Relaxed point defects in BaSrTa2O7 (Immm)

Each is one defect in a periodic cell, named by the atoms that it adds and removes. Nearby atoms may have rearranged, and its site needn't be the most stable one. Unless it was free, the lattice is the bulk crystal's, which may come from another functional.

Sr in place of one O atom (Ba8O55Sr9Ta16, charge +3, atomic moments summing to 0.4 μB), loosely relaxed in r2SCAN:
88
Lattice="1.9964 -3.9189 -10.1484 7.9857 7.8378 0 7.9857 -7.8378 0" pbc="T T T"
O 9.976 -1.733 -10.134
O 13.961 -1.662 -10.121
O 9.937 1.736 -10.14
O 5.925 -3.897 -8.515
O 9.956 -3.931 -8.482
O 13.993 -3.931 -8.517
O 10.038 3.941 -8.46
O 11.972 -5.835 -8.314
O 7.991 -1.986 -8.298
O 11.97 -2.013 -8.287
O 15.964 -1.968 -8.296
O 11.977 1.946 -8.335
O 10.179 -7.859 -8.182
O 7.97 -5.863 -8.238
Ta 6.096 -1.98 -8.159
O 5.778 -0.032 -8.165
O 7.997 1.977 -8.224
Ta 9.868 -9.818 -8.142
Ta 5.961 -5.873 -8.073
Ta 9.947 -5.848 -8.13
Ta 14.01 -5.849 -8.147
Ta 10.025 -1.963 -8.054
Ta 13.923 -1.953 -8.079
Ta 10.01 1.953 -8.06
O 9.995 -0.011 -7.863
O 13.95 -0.003 -7.848
Sr 3.997 0.017 -6.47
O 10.078 -5.829 -6.254
O 5.946 -5.488 -6.261
O 13.966 -2.363 -6.265
O 2.273 -1.998 -6.316
O 5.721 -2.029 -6.331
O 5.882 2.004 -6.269
O 9.984 -2.35 -6.243
O 10.027 2.329 -6.242
Ba 7.99 -3.972 -5.432
Ba 7.968 3.855 -5.443
Ba 3.99 -3.914 -5.301
Ba 11.983 -3.947 -5.349
Ba 13.946 -0.023 -4.883
Ba 10.017 0.004 -4.846
Ba 9.775 -7.832 -4.27
Ba 6.199 -0.015 -4.272
O 4.018 1.54 -3.967
O 7.82 -6.136 -3.92
O 15.891 -1.759 -3.944
O 8.102 -1.747 -3.947
O 3.978 -1.555 -3.939
O 11.974 -1.607 -3.948
O 12.013 1.597 -3.897
O 8.099 1.719 -3.907
O 4.004 -3.924 -2.256
O 11.972 -3.931 -2.283
Ta 7.938 -5.889 -2.081
O 7.991 -3.936 -2.128
Ta 3.993 -1.961 -2.118
Ta 8.034 -1.984 -2.099
Ta 11.981 -1.94 -2.129
Ta 3.988 1.938 -2.138
Ta 11.987 1.925 -2.08
Ta 8.041 1.955 -2.057
O 7.979 3.906 -2.121
Ta 7.942 5.853 -2.098
O 9.967 -5.976 -2.049
O 6.003 -1.909 -1.992
O 13.96 -1.951 -1.894
O 1.982 -1.915 -1.925
O 5.994 1.895 -1.926
O 5.988 -5.904 -1.755
O 9.998 -1.94 -1.841
O 10.005 1.924 -1.832
O 7.988 -7.86 -1.732
O 3.998 -0.012 -1.662
O 7.969 -0.01 -1.73
O 11.985 -0.008 -1.616
Sr 5.969 -3.896 -0.074
Sr 9.992 -3.892 -0.085
Sr 6.001 -0.054 -0.059
Sr 1.983 -0.009 -0.06
Sr 6 3.913 -0.098
Sr 9.983 3.938 -0.054
O 8.148 -5.724 -0.002
O 4.033 -2.218 -0.021
O 7.923 -2.15 -0.037
O 12.031 -2.217 -0.035
Sr 13.979 -0.073 -0.035
Sr 9.978 -0.013 -0.015
O 3.894 2.176 -0.05

Sr in place of one Ta atom (Ba8O56Sr9Ta15, charge -3), loosely relaxed in r2SCAN:
88
Lattice="1.9964 -3.9189 -10.1484 7.9857 7.8378 0 7.9857 -7.8378 0" pbc="T T T"
Sr 8.006 -7.874 -10.067
Sr 11.968 -7.887 -10.091
O 10.023 -6.21 -10.14
Sr 3.996 -3.886 -10.137
Sr 15.971 -3.865 -10.125
Sr 8.003 0 -10.121
Sr 11.966 -0.018 -10.141
O 9.985 3.71 -8.76
O 6.042 -3.933 -8.578
O 9.984 -3.878 -8.61
O 13.918 -3.934 -8.576
O 4.203 -1.983 -8.483
O 11.941 -1.985 -8.355
O 15.766 -1.991 -8.449
O 7.982 -5.834 -8.311
O 11.98 -5.839 -8.259
O 8.022 -1.993 -8.337
O 7.968 1.961 -8.326
O 11.995 1.958 -8.29
Ta 5.993 -5.853 -8.074
Ta 13.971 -5.855 -8.075
Ta 6.017 -1.98 -8.067
Ta 9.984 -1.991 -8.066
Ta 13.946 -1.979 -8.062
Ta 9.985 1.975 -8.08
Ta 9.983 -5.845 -7.976
O 6.044 0.005 -7.862
O 9.975 -0.031 -7.926
O 13.933 0.007 -7.863
Sr 9.992 -9.887 -7.755
O 9.957 -7.624 -7.515
O 6.004 -5.498 -6.254
O 13.971 -5.501 -6.253
O 9.974 2.293 -6.251
O 9.975 -5.279 -6.199
O 6.003 -2.331 -6.239
O 9.988 -2.307 -6.231
O 13.935 -2.329 -6.233
O 2.002 -2.505 -5.513
Ba 7.961 -3.91 -5.255
Ba 11.998 -3.914 -5.27
Ba 4.005 -3.906 -5.192
Ba 7.969 3.941 -5.201
Ba 6.014 0.029 -4.888
Ba 13.955 0.041 -4.871
Ba 9.984 0.002 -4.83
Ba 9.97 -7.895 -4.703
O 7.942 -6.259 -3.946
O 7.962 -1.555 -3.899
O 11.998 -1.578 -3.903
O 4.17 -1.54 -3.862
O 15.79 -1.549 -3.869
O 8.002 1.547 -3.943
O 4.038 1.576 -3.938
O 11.954 1.557 -3.919
O 8.008 -3.908 -2.429
O 8.009 3.907 -2.375
O 3.963 -3.92 -2.329
O 11.969 -3.922 -2.349
Ta 7.984 -5.884 -2.072
Ta 7.985 -1.97 -2.071
Ta 11.981 -1.952 -2.071
Ta 4.012 -1.947 -2.065
Ta 4.009 1.942 -2.098
Ta 7.99 1.936 -2.107
Ta 11.972 1.94 -2.079
Ta 7.975 5.888 -2.063
O 2.002 -1.89 -1.961
O 6.009 1.922 -1.964
O 5.964 -5.907 -1.915
O 10.004 -5.946 -1.941
O 9.982 -1.933 -1.902
O 9.97 1.894 -1.939
O 6.006 -1.988 -1.795
O 13.955 -1.969 -1.801
O 7.981 -7.844 -1.594
O 4.012 -0.003 -1.589
O 7.978 -0.014 -1.609
O 11.979 -0.011 -1.596
O 7.981 -5.455 -0.177
O 4.11 2.28 -0.083
O 7.977 2.266 -0.072
O 11.881 2.272 -0.071
O 8.014 5.442 -0.068
O 3.971 -2.282 -0.013
O 11.926 -2.288 -0.012
Sr 6.014 0.015 -0.007
Sr 9.96 -0.021 -0.011

Sr in place of one Ta atom (Ba8O56Sr9Ta15, charge -2, atomic moments summing to 0.8 μB), loosely relaxed in r2SCAN:
88
Lattice="1.9964 -3.9189 -10.1484 7.9857 7.8378 0 7.9857 -7.8378 0" pbc="T T T"
Sr 8.002 -7.887 -10.08
Sr 11.979 -7.879 -10.114
O 9.975 -6.217 -10.129
Sr 4.001 -3.854 -10.146
Sr 8 -3.93 -10.146
Sr 15.966 -3.912 -10.143
Sr 7.999 -0.021 -10.116
Sr 11.971 0.006 -10.115
O 9.993 3.719 -8.783
O 6.024 -3.936 -8.567
O 9.992 -3.874 -8.602
O 13.909 -3.943 -8.557
O 15.765 -2.009 -8.487
O 4.184 -1.968 -8.43
O 11.981 -5.879 -8.319
O 7.978 -5.814 -8.262
O 8.018 -1.997 -8.347
O 11.943 -1.978 -8.316
O 7.974 1.982 -8.27
O 11.989 1.95 -8.317
Ta 5.995 -5.86 -8.066
Ta 13.965 -5.871 -8.08
Ta 6.01 -1.99 -8.055
Ta 9.981 -1.986 -8.063
Ta 13.948 -1.986 -8.059
Ta 9.986 1.991 -8.082
Ta 9.985 -5.85 -8.002
O 6.063 -0.005 -7.871
O 9.969 -0.01 -7.923
O 13.947 0 -7.864
Sr 9.962 -9.889 -7.762
O 9.928 -7.627 -7.499
O 13.912 -5.543 -6.252
O 9.995 2.403 -6.255
O 5.965 -5.517 -6.237
O 10.008 -5.286 -6.21
O 5.987 -2.348 -6.224
O 9.968 -2.291 -6.231
O 13.964 -2.333 -6.226
O 1.851 -2.421 -5.412
Ba 7.968 -3.906 -5.278
Ba 11.984 -3.879 -5.281
Ba 4.046 -3.956 -5.167
Ba 7.83 3.804 -5.197
Ba 6.001 -0.012 -4.852
Ba 9.989 0.025 -4.842
Ba 14.003 -0.009 -4.813
Ba 9.992 -7.651 -4.704
O 16.032 -1.609 -3.956
O 7.93 -6.223 -3.947
O 4.074 -1.559 -3.886
O 8 -1.566 -3.898
O 11.954 -1.567 -3.917
O 7.971 1.512 -3.932
O 4.079 1.613 -3.934
O 11.993 1.566 -3.925
O 8.006 -3.908 -2.397
O 7.983 3.891 -2.398
O 3.996 -3.925 -2.343
O 11.968 -3.915 -2.33
Ta 7.979 -5.881 -2.062
Ta 7.991 -1.965 -2.072
Ta 4.011 -1.944 -2.07
Ta 11.983 -1.945 -2.087
Ta 7.991 1.926 -2.092
Ta 11.974 1.939 -2.076
Ta 4.018 1.95 -2.087
Ta 8.005 5.87 -2.084
O 10.006 -5.945 -1.973
O 13.982 -1.941 -1.955
O 9.973 1.895 -1.982
O 5.97 -5.909 -1.881
O 2.012 -1.951 -1.872
O 6.004 -1.965 -1.856
O 9.989 -1.942 -1.854
O 6.009 1.919 -1.922
O 7.986 -7.857 -1.651
O 4.005 -0.005 -1.608
O 7.983 -0.018 -1.591
O 11.979 -0.01 -1.606
O 8.016 -5.485 -0.158
O 4.074 2.265 -0.074
O 8.01 2.273 -0.069
O 11.845 2.263 -0.073
O 7.964 5.454 -0.102
O 4.021 -2.28 -0.008
O 12.014 -2.275 -0.025
Sr 9.97 0.013 -0.008

Ta in place of one O atom (Ba8O55Sr8Ta17, charge +1), loosely relaxed in r2SCAN:
88
Lattice="1.9964 -3.9189 -10.1484 7.9857 7.8378 0 7.9857 -7.8378 0" pbc="T T T"
O 10.085 -9.566 -10.145
Sr 8.001 -7.847 -10.128
O 10.05 -6.161 -10.118
O 13.912 -6.177 -10.114
O 13.966 -1.655 -10.146
Sr 7.981 -0.005 -10.14
O 5.868 -3.921 -8.561
O 13.974 -3.909 -8.563
O 9.981 -3.906 -8.543
O 10.103 3.912 -8.532
O 7.945 -5.796 -8.309
O 11.976 -1.964 -8.278
O 7.995 -1.926 -8.312
O 15.959 -1.93 -8.31
O 11.976 1.912 -8.302
O 8.025 2.032 -8.31
Ta 9.951 -9.88 -8.11
Ta 5.954 -5.891 -8.065
O 11.978 -5.944 -8.095
Ta 14.053 -5.821 -8.058
Ta 6.016 -2.042 -8.115
Ta 9.989 -1.973 -8.059
Ta 13.967 -1.976 -8.071
Ta 10.017 1.942 -8.054
Ta 9.903 -5.823 -8.043
O 9.969 0.001 -7.861
O 9.902 -7.825 -7.833
O 6.047 0.012 -7.797
O 13.99 0.003 -7.846
Ta 11.965 -7.971 -7.466
O 5.966 -5.494 -6.252
O 13.992 -2.355 -6.252
O 2.139 -2.258 -6.258
O 5.862 -2.288 -6.27
O 9.906 -5.501 -6.213
O 14.052 -5.479 -6.23
O 9.962 -2.33 -6.236
O 9.999 2.318 -6.235
Ba 3.992 -3.937 -5.261
Ba 7.938 -3.901 -5.329
Ba 11.979 -3.933 -5.348
Ba 8.032 3.926 -5.311
Ba 13.969 -0.016 -4.9
Ba 9.988 -0.013 -4.815
Ba 6.017 0.012 -4.705
Ba 9.974 -7.832 -4.626
O 7.881 -6.217 -3.941
O 4.032 -1.624 -3.886
O 7.974 -1.624 -3.911
O 12.016 -1.608 -3.919
O 15.917 -1.629 -3.916
O 4.045 1.634 -3.931
O 8.024 1.612 -3.896
O 12.001 1.553 -3.885
O 3.957 -3.943 -2.278
O 8.021 3.906 -2.266
O 8.039 -3.93 -2.231
O 11.921 -3.925 -2.233
Ta 7.952 -5.92 -2.121
Ta 3.999 -1.982 -2.076
Ta 7.977 -1.938 -2.086
Ta 11.996 -1.933 -2.1
Ta 4.017 1.922 -2.111
Ta 8.005 1.939 -2.067
Ta 11.98 1.923 -2.063
Ta 7.97 5.864 -2.09
O 9.974 -6.007 -2.01
O 1.99 -1.902 -1.915
O 9.985 -1.865 -1.937
O 9.989 1.872 -1.855
O 5.988 1.951 -1.855
O 5.993 -5.873 -1.814
O 6.001 -1.982 -1.837
O 13.964 -1.988 -1.835
O 7.942 -7.852 -1.647
O 4.03 -0.011 -1.634
O 7.943 -0.009 -1.603
O 12.02 -0.016 -1.573
Sr 9.982 -3.952 -0.417
Sr 1.985 -0.05 -0.106
O 3.978 -2.261 -0.006
Sr 5.978 -0.008 -0.005
Sr 9.979 -0.048 -0.004
Sr 13.999 -0.015 0.001
O 3.892 2.213 -0.002
O 7.992 2.253 -0.003
Sr 9.978 3.899 -0.017
O 7.995 5.595 -0.01

Ta in place of one O atom (Ba8O55Sr8Ta17, charge +3), loosely relaxed in r2SCAN:
88
Lattice="1.9964 -3.9189 -10.1484 7.9857 7.8378 0 7.9857 -7.8378 0" pbc="T T T"
O 10.096 -9.517 -10.135
O 13.914 -6.151 -10.106
O 5.971 -6.138 -10.133
O 10.048 -6.119 -10.113
O 9.953 -1.719 -10.135
O 13.995 -1.685 -10.123
O 5.889 -1.645 -10.142
O 9.997 1.727 -10.139
O 10.135 -3.953 -8.479
O 13.824 -3.956 -8.509
O 5.891 -3.897 -8.526
O 10.085 3.935 -8.493
Ta 9.874 -9.851 -8.264
O 7.971 -5.758 -8.272
Ta 6.095 -2.008 -8.274
O 11.975 -1.888 -8.285
O 11.977 1.926 -8.268
O 8.004 2.068 -8.277
O 8.02 -2.043 -8.23
O 15.937 -2.04 -8.234
Ta 5.957 -5.906 -8.059
Ta 13.922 -2.002 -8.062
O 11.98 -6.507 -8.046
Ta 9.908 -5.899 -8.027
Ta 14.054 -5.898 -8.036
Ta 10.032 -1.997 -8.044
Ta 10.016 1.928 -8.045
O 9.932 -0.005 -7.881
O 14.027 -0.002 -7.858
O 9.763 -7.837 -7.805
O 6.208 0 -7.759
Ta 3.995 -0.599 -7.237
O 2.658 -1.952 -6.451
O 5.309 -1.978 -6.471
O 5.97 -5.469 -6.248
O 9.973 -5.513 -6.207
O 13.985 -5.482 -6.223
O 9.985 -2.315 -6.22
O 13.968 -2.343 -6.24
O 9.993 2.34 -6.229
Ba 7.993 -3.935 -5.408
Ba 7.968 3.896 -5.358
Ba 11.975 -3.914 -5.324
Ba 3.988 -3.975 -5.238
Ba 13.958 -0.016 -4.904
Ba 9.987 -0.008 -4.804
Ba 6.076 0.102 -4.67
Ba 9.926 -7.76 -4.611
O 7.881 -6.183 -3.963
O 7.924 -1.679 -3.954
O 4.027 1.615 -3.951
O 4.032 -1.57 -3.893
O 12.012 -1.6 -3.923
O 15.957 -1.642 -3.939
O 12.004 1.565 -3.875
O 8.04 1.676 -3.905
Ta 7.952 -5.906 -2.153
O 3.978 -3.92 -2.246
O 8.042 -3.93 -2.205
O 11.922 -3.925 -2.228
O 7.999 3.928 -2.199
Ta 4.002 -1.949 -2.091
Ta 7.978 -1.949 -2.118
Ta 11.988 -1.933 -2.112
Ta 4.007 1.926 -2.148
Ta 11.986 1.935 -2.059
Ta 8.003 1.958 -2.067
Ta 7.973 5.887 -2.104
O 9.973 -5.994 -1.983
O 9.978 -1.876 -1.956
O 1.993 -1.893 -1.919
O 5.977 1.953 -1.872
O 6.005 -5.868 -1.802
O 6.002 -1.969 -1.835
O 13.967 -1.969 -1.849
O 9.989 1.911 -1.836
O 7.955 -0.006 -1.681
O 7.941 -7.829 -1.644
O 4.035 0.013 -1.597
O 12.003 -0.01 -1.597
Sr 9.98 -3.879 -0.323
Sr 1.985 -0.109 -0.101
Sr 9.97 -0.027 -0.063
Sr 5.951 -3.887 -0.014
Sr 6.058 -0.058 -0.023
Sr 13.93 -0.068 -0.013
Sr 9.979 3.908 -0.039
Sr 6.037 3.95 -0.035

Ta in place of one O atom (Ba8O55Sr8Ta17, charge +5), loosely relaxed in r2SCAN:
88
Lattice="1.9964 -3.9189 -10.1484 7.9857 7.8378 0 7.9857 -7.8378 0" pbc="T T T"
O 10.034 -9.524 -10.102
O 5.956 -6.105 -10.114
O 10.063 -6.082 -10.137
O 13.891 -6.096 -10.126
O 5.961 -1.666 -10.108
O 9.869 -1.743 -10.094
O 14.069 -1.717 -10.086
O 10.013 1.745 -10.116
O 10.173 -3.951 -8.466
O 5.823 -3.892 -8.482
O 13.788 -3.947 -8.48
O 10.148 3.941 -8.457
Ta 9.796 -9.9 -8.266
O 7.984 -5.806 -8.3
Ta 6.174 -2.06 -8.272
O 11.974 -1.833 -8.31
O 7.99 2.026 -8.305
O 11.978 1.85 -8.215
Ta 5.955 -5.94 -8.05
Ta 9.904 -5.83 -8.063
Ta 14.057 -5.825 -8.071
O 8.007 -2.144 -8.1
O 15.948 -2.121 -8.119
O 10.075 -7.864 -7.969
O 11.984 -6.33 -7.984
Ta 10.064 -1.978 -8.034
Ta 13.892 -1.975 -8.05
Ta 10.015 1.893 -8.043
O 5.909 -0.026 -7.942
O 9.872 -0.023 -7.832
O 14.076 -0.015 -7.818
Ta 3.996 -0.421 -7.219
O 5.251 -1.844 -6.55
O 2.727 -1.831 -6.538
O 6.003 -5.456 -6.257
O 9.917 -5.596 -6.22
O 13.938 -2.352 -6.24
O 10.021 -2.343 -6.225
O 6.063 2.262 -6.223
O 9.965 2.355 -6.247
Ba 11.98 -3.952 -5.359
Ba 8.006 -3.949 -5.363
Ba 3.988 -3.977 -5.305
Ba 7.978 3.895 -5.338
Ba 13.954 -0.015 -4.873
Ba 9.985 -0.019 -4.808
Ba 9.918 -7.788 -4.505
Ba 6.075 0.112 -4.511
O 7.927 -1.684 -3.971
O 12.014 -1.625 -3.954
O 7.904 -6.188 -3.944
O 11.971 -6.201 -3.939
O 15.948 -1.659 -3.939
O 4.028 -1.624 -3.911
O 11.976 1.608 -3.887
O 8.076 1.694 -3.881
O 3.985 -3.922 -2.171
O 8.026 -3.934 -2.18
O 11.944 -3.925 -2.181
Ta 7.946 -5.91 -2.14
Ta 4 -1.955 -2.107
Ta 7.99 -1.953 -2.142
Ta 11.982 -1.932 -2.148
Ta 4 1.936 -2.137
Ta 11.984 1.931 -2.075
Ta 8.018 1.956 -2.051
O 7.983 3.928 -2.138
Ta 7.969 5.892 -2.113
O 9.979 -1.892 -1.987
O 9.971 -5.981 -1.913
O 13.965 -1.95 -1.853
O 1.99 -1.893 -1.936
O 6 -1.948 -1.853
O 5.977 1.921 -1.915
O 6.001 -5.89 -1.828
O 9.992 1.926 -1.767
O 7.964 -0.007 -1.697
O 7.952 -7.834 -1.638
O 4.025 0.008 -1.625
O 11.991 -0.007 -1.636
Sr 9.981 -3.859 -0.314
Sr 5.946 -3.865 -0.106
Sr 1.987 -0.152 -0.102
Sr 6.067 -0.069 -0.074
Sr 9.979 -0.065 -0.093
Sr 13.908 -0.072 -0.062
Sr 9.988 3.917 -0.089
Sr 6.031 3.979 -0.122

Ta in place of one O atom (Ba8O55Sr8Ta17, charge +7), loosely relaxed in r2SCAN:
88
Lattice="1.9964 -3.9189 -10.1484 7.9857 7.8378 0 7.9857 -7.8378 0" pbc="T T T"
O 10.027 -9.79 -10.099
O 5.867 -1.975 -10.078
O 6.099 -5.876 -10.027
O 9.956 -1.936 -10.035
O 14.037 -1.932 -10.013
O 9.859 1.956 -10.036
O 10.606 -7.888 -8.548
O 5.378 -0.047 -8.546
O 11.981 -5.731 -8.422
Ta 9.914 -5.859 -8.272
Ta 14.056 -5.856 -8.274
Ta 9.797 -9.745 -8.202
O 9.764 -3.987 -8.19
O 14.214 -3.986 -8.168
O 11.983 -2.251 -8.171
Ta 6.182 -1.911 -8.197
O 11.982 2.136 -8.232
O 8.018 -6.121 -8.064
O 6.021 -3.786 -8.078
O 7.997 -1.653 -8.122
O 15.975 -1.651 -8.059
O 7.96 1.698 -8.068
O 9.996 4.058 -8.112
Ta 5.954 -5.92 -7.989
Ta 10.063 -1.936 -8.006
Ta 13.907 -1.941 -8.003
Ta 10.023 1.924 -8.009
O 10.26 -0.004 -7.938
O 13.71 -0.006 -7.93
Ta 11.987 -7.687 -7.085
O 2.748 -1.424 -6.556
O 5.265 -1.421 -6.544
O 10.559 -6.45 -6.44
O 5.413 1.397 -6.436
O 5.994 -5.596 -6.167
O 9.954 -2.283 -6.19
O 13.99 -2.283 -6.177
O 9.954 2.262 -6.186
Ba 11.977 -3.938 -5.575
Ba 8.011 -3.989 -5.503
Ba 3.986 -3.941 -5.539
Ba 7.924 3.828 -5.49
Ba 9.958 0.012 -4.757
Ba 13.988 -0.029 -4.748
Ba 9.934 -7.898 -4.262
Ba 6.023 -0.043 -4.255
O 7.988 -6.095 -3.983
O 11.995 -6.066 -3.952
O 7.959 -1.805 -4.016
O 11.962 -1.713 -4.025
O 3.941 -1.863 -3.889
O 16.064 -1.891 -3.937
O 11.968 1.738 -3.918
O 7.941 1.789 -3.887
Ta 7.958 -5.904 -2.164
Ta 7.991 -1.972 -2.189
Ta 11.995 -1.93 -2.223
Ta 3.982 -2.004 -2.067
Ta 8.011 1.947 -2.052
Ta 11.972 1.926 -2.108
Ta 3.996 1.963 -2.145
Ta 7.977 5.849 -2.104
O 7.965 -3.935 -2.039
O 12.005 -3.905 -2.015
O 5.989 -1.915 -1.952
O 13.982 -1.902 -1.987
O 6 -5.94 -1.862
O 9.973 -5.92 -1.946
O 4.004 -3.951 -1.851
O 9.98 -1.912 -1.932
O 7.967 3.906 -1.855
O 8.035 -7.858 -1.821
O 1.991 -1.968 -1.766
O 3.966 -0.013 -1.831
O 7.972 -0.022 -1.789
O 5.969 1.901 -1.821
O 9.982 1.94 -1.818
O 11.967 -0.013 -1.736
Sr 9.986 -3.875 -0.408
Sr 6.053 3.956 -0.152
Sr 5.918 -3.91 -0.149
Sr 1.997 -0.071 -0.073
Sr 5.98 -0.043 -0.104
Sr 9.988 0.02 -0.078
Sr 13.978 -0.033 -0.119
O 7.853 -2.048 -0.024
O 12.126 -2.029 -0.02
Sr 9.993 3.91 -0.014

Ta in place of one O atom (Ba8O55Sr8Ta17, charge +4, atomic moments summing to 0.8 μB), loosely relaxed in r2SCAN:
88
Lattice="1.9964 -3.9189 -10.1484 7.9857 7.8378 0 7.9857 -7.8378 0" pbc="T T T"
O 10.064 -9.515 -10.117
O 5.963 -6.129 -10.123
O 10.06 -6.1 -10.125
O 13.898 -6.128 -10.114
O 9.9 -1.736 -10.112
O 14.043 -1.698 -10.104
O 5.926 -1.642 -10.122
O 10.003 1.739 -10.126
O 10.164 -3.953 -8.47
O 13.797 -3.953 -8.497
O 5.86 -3.898 -8.511
O 10.114 3.935 -8.476
Ta 9.832 -9.878 -8.264
O 7.979 -5.776 -8.284
Ta 6.14 -2.037 -8.272
O 11.975 -1.852 -8.304
O 7.993 2.056 -8.284
O 8.01 -2.116 -8.155
O 15.947 -2.105 -8.167
O 11.977 1.877 -8.242
Ta 5.958 -5.927 -8.055
Ta 14.051 -5.866 -8.051
Ta 13.904 -1.992 -8.059
O 11.979 -6.451 -8.021
Ta 9.908 -5.868 -8.041
Ta 10.052 -1.991 -8.041
Ta 10.013 1.907 -8.043
O 9.887 -7.853 -7.86
O 9.885 -0.018 -7.864
O 6.086 -0.015 -7.824
O 14.068 -0.012 -7.84
Ta 3.994 -0.526 -7.217
O 2.689 -1.901 -6.487
O 5.277 -1.923 -6.507
O 5.983 -5.46 -6.251
O 9.957 -5.541 -6.211
O 14 -5.513 -6.222
O 10.011 -2.324 -6.221
O 13.945 -2.345 -6.239
O 9.98 2.347 -6.235
Ba 8.02 -3.946 -5.397
Ba 7.953 3.886 -5.354
Ba 3.983 -3.974 -5.265
Ba 11.973 -3.923 -5.328
Ba 13.96 -0.013 -4.893
Ba 9.987 -0.011 -4.81
Ba 9.924 -7.764 -4.562
Ba 6.078 0.12 -4.599
O 7.898 -6.18 -3.961
O 7.925 -1.683 -3.968
O 15.954 -1.654 -3.943
O 4.034 -1.583 -3.902
O 12.017 -1.604 -3.937
O 4.003 1.623 -3.947
O 11.99 1.584 -3.881
O 8.059 1.691 -3.898
Ta 7.953 -5.907 -2.154
O 3.977 -3.917 -2.22
O 8.034 -3.93 -2.191
O 11.932 -3.925 -2.212
O 7.997 3.93 -2.159
Ta 4.002 -1.945 -2.098
Ta 7.983 -1.948 -2.133
Ta 11.986 -1.932 -2.128
Ta 4.004 1.929 -2.144
Ta 11.986 1.936 -2.066
Ta 8.007 1.959 -2.063
Ta 7.973 5.893 -2.109
O 9.979 -1.882 -1.976
O 9.973 -5.986 -1.943
O 13.967 -1.96 -1.852
O 1.993 -1.89 -1.928
O 5.976 1.94 -1.898
O 6.005 -5.877 -1.822
O 6.001 -1.959 -1.843
O 9.99 1.921 -1.798
O 7.962 -0.005 -1.695
O 7.944 -7.829 -1.644
O 4.033 0.014 -1.6
O 11.997 -0.007 -1.617
Sr 9.98 -3.87 -0.327
Sr 5.954 -3.87 -0.063
Sr 1.983 -0.128 -0.103
Sr 9.972 -0.046 -0.084
Sr 9.982 3.914 -0.076
Sr 6.033 3.971 -0.079
Sr 6.071 -0.064 -0.047
Sr 13.916 -0.072 -0.038

Ta in place of one Ba atom (Ba7O56Sr8Ta17, charge +3), relaxed in r2SCAN:
88
Lattice="1.9964 -3.9189 -10.1484 7.9857 7.8378 0 7.9857 -7.8378 0" pbc="T T T"
O 9.874 -9.512 -10.119
Sr 7.962 -7.837 -10.07
O 9.861 -6.156 -10.11
O 6.102 -5.971 -10.103
O 14.064 -6.044 -10.143
Sr 12.01 -3.905 -10.127
O 14.085 -1.885 -10.119
O 6.063 -1.762 -10.142
O 9.912 -1.673 -10.11
O 9.913 1.666 -10.116
O 5.964 -3.9 -8.56
O 10.006 3.916 -8.639
O 10.002 -3.919 -8.497
O 3.988 -1.878 -8.521
O 11.983 1.889 -8.502
O 13.942 -3.932 -8.4
O 11.978 -5.912 -8.276
O 11.982 -1.941 -8.256
Ta 10.03 1.992 -8.152
Ta 10.032 -9.839 -8.147
Ta 5.937 -5.825 -8.125
Ta 5.919 -1.996 -8.12
O 7.923 -2.049 -8.065
O 8.042 2.059 -8.058
Ta 9.986 -5.87 -8.022
Ta 13.978 -5.877 -7.998
O 7.92 -5.775 -8.02
O 16.025 -2.07 -8.044
Ta 9.963 -1.969 -8.022
Ta 13.972 -1.979 -7.988
O 14.018 0.03 -7.894
O 9.931 -7.879 -7.782
O 6.034 -0.035 -7.841
O 9.955 0.041 -7.776
O 5.386 -5.208 -6.274
O 2.584 -2.639 -6.302
O 5.387 -2.611 -6.281
O 10.576 2.633 -6.3
O 10.004 -5.534 -6.2
O 9.985 -2.304 -6.199
O 13.965 -2.262 -6.163
O 5.976 2.254 -6.172
Ta 3.977 -3.937 -5.524
Ba 7.924 -3.914 -5.441
Ba 8.06 3.908 -5.44
Ba 11.974 -3.917 -5.343
Ba 10.014 -7.869 -4.874
Ba 5.988 -0.024 -4.764
Ba 10.013 0.02 -4.835
Ba 13.948 0.015 -4.742
O 8.004 -6.226 -3.961
O 11.951 -6.233 -3.958
O 3.961 -2.52 -3.984
O 16.013 -1.606 -3.961
O 11.949 2.577 -3.968
O 8.01 -1.605 -3.935
O 11.945 -1.624 -3.947
O 8.035 1.613 -3.937
O 8.023 -3.92 -2.223
O 11.97 -3.923 -2.219
O 7.965 3.924 -2.225
Ta 7.986 -5.894 -2.135
Ta 4 -2.051 -2.101
Ta 7.989 -1.94 -2.101
Ta 11.973 -1.944 -2.114
Ta 3.993 1.934 -2.138
Ta 7.981 1.94 -2.101
Ta 7.977 5.896 -2.137
O 5.981 -5.905 -2.009
O 5.974 -1.921 -2.003
O 13.974 -1.897 -1.956
Ta 11.984 2.044 -2.047
O 9.982 -5.916 -1.851
O 2.003 -1.953 -1.882
O 3.98 -0.074 -1.867
O 11.965 0.078 -1.902
O 5.982 1.898 -1.945
O 9.993 1.956 -1.868
O 9.984 -1.916 -1.826
O 7.977 -7.837 -1.635
O 3.99 -3.906 -1.638
O 7.997 0.003 -1.616
Sr 9.969 -3.885 -0.075
Sr 2.03 -0.017 -0.104
Sr 5.992 -0.016 -0.003
Sr 13.917 0.01 -0.007
Sr 5.97 3.912 -0.03
Sr 9.951 3.876 -0.004
